Relaxed point defects in VCr2B4 (Immm)

Each is one defect in a periodic cell, named by the atoms that it adds and removes. Nearby atoms may have rearranged, and its site needn't be the most stable one. Unless it was free, the lattice is the bulk crystal's, which may come from another functional.

One interstitial H atom (B16Cr8HV4), relaxed in r2SCAN with the lattice free:
29
Lattice="5.9118 -0.0091 -0.0003 -0.0092 6.0024 -0.0007 -4.4273 -4.4957 6.536" pbc="T T T"
B 1.502 1.509 0.85
B 1.498 4.51 0.843
B 4.452 4.505 0.841
B 4.457 1.504 0.855
B 0.022 1.514 1.801
B 2.981 1.505 1.801
B 0.006 4.514 1.771
B 2.988 4.506 1.771
Cr -1.447 0.011 2.406
Cr 1.51 0.017 2.4
Cr -1.46 3.015 2.405
Cr 1.493 3.001 2.4
H 1.505 -1.492 3.312
Cr -0.014 -1.496 4.108
Cr 3.024 -1.492 4.109
Cr 0.021 1.505 4.091
Cr 2.983 1.513 4.091
B -1.446 -3 4.703
B 1.509 -3.023 4.728
B -1.454 0.023 4.701
B 1.502 0.037 4.726
B -2.929 0.021 5.647
B 0.023 0.014 5.646
B -2.923 -2.99 5.652
B 0.029 -2.997 5.651
V -4.402 -4.483 6.522
V -4.408 -1.485 6.512
V -1.449 -1.49 6.518
V -1.452 1.514 6.517
